Relaxed point defects in Co5Ni3 (Cmmm)

Each is one defect in a periodic cell, named by the atoms that it adds and removes. Nearby atoms may have rearranged, and its site needn't be the most stable one. Unless it was free, the lattice is the bulk crystal's, which may come from another functional.

One interstitial H atom (Co40HNi24, net moment 89.2 μB), relaxed in r2SCAN with the lattice free:
65
Lattice="-6.8765 0 -6.9872 6.8765 0 -6.9872 6.8765 -7.1011 0" pbc="T T T"
Co 1.715 -1.771 -13.971
Co 3.441 -3.555 -13.936
Co 3.441 -5.312 -12.228
Co 6.879 -5.349 -12.233
Co 0.003 -1.76 -12.233
Co 3.441 -1.797 -12.228
Co 5.162 -5.329 -10.485
Co 8.592 -5.338 -10.495
Co 3.441 -3.555 -10.485
Co 1.72 -1.781 -10.485
Co 0.003 -0.004 -10.487
Ni 1.75 -7.1 -8.739
Ni 5.132 -7.1 -8.739
Co 10.317 -5.355 -8.739
Co 3.441 -5.308 -8.739
Co 6.883 -5.35 -8.739
Ni -1.67 -3.555 -8.739
Ni 1.687 -3.555 -8.739
Ni 5.195 -3.555 -8.739
Ni 8.552 -3.555 -8.739
Co -3.435 -1.755 -8.739
Co -0.001 -1.759 -8.739
Co 3.441 -1.802 -8.739
Ni 1.75 -0.009 -8.739
Ni 5.132 -0.009 -8.739
Co 1.72 -5.329 -6.993
Co 5.162 -5.329 -6.993
Co 8.592 -5.338 -6.984
Co 12.043 -5.338 -6.984
Ni 0 -3.555 -6.991
Co 3.441 -3.555 -6.994
Ni 6.882 -3.555 -6.991
Co -1.71 -1.771 -6.984
Co 1.72 -1.781 -6.993
Co 5.162 -1.781 -6.993
Ni -3.435 -0.002 -6.991
Co 0.003 -0.004 -6.992
Ni 3.441 -0.006 -6.991
Co 3.441 -5.312 -5.251
Ni 1.687 -3.555 -5.25
Ni 5.195 -3.555 -5.25
Co 3.441 -1.797 -5.251
Co 6.879 -5.349 -5.246
Ni -1.682 -3.555 -5.241
Ni 8.564 -3.555 -5.241
Co 0.003 -1.76 -5.246
Ni -5.124 -0.004 -5.246
Ni -1.747 -0.004 -5.246
Ni 1.753 -0.004 -5.246
Ni 5.129 -0.004 -5.246
Co 5.167 -5.338 -3.507
Co 8.596 -5.329 -3.498
Ni 0.006 -3.555 -3.5
Co 3.441 -3.555 -3.543
Ni 6.876 -3.555 -3.5
Co -1.714 -1.781 -3.498
Co 1.715 -1.771 -3.507
Co 5.167 -1.771 -3.507
Ni -3.435 -0.006 -3.501
Co 0.003 -0.004 -3.5
Ni 3.441 -0.002 -3.501
Co 6.875 -5.35 -1.752
H 3.441 -3.555 -1.752
Co 0.007 -1.759 -1.752
Co 0.003 -0.004 -0.005
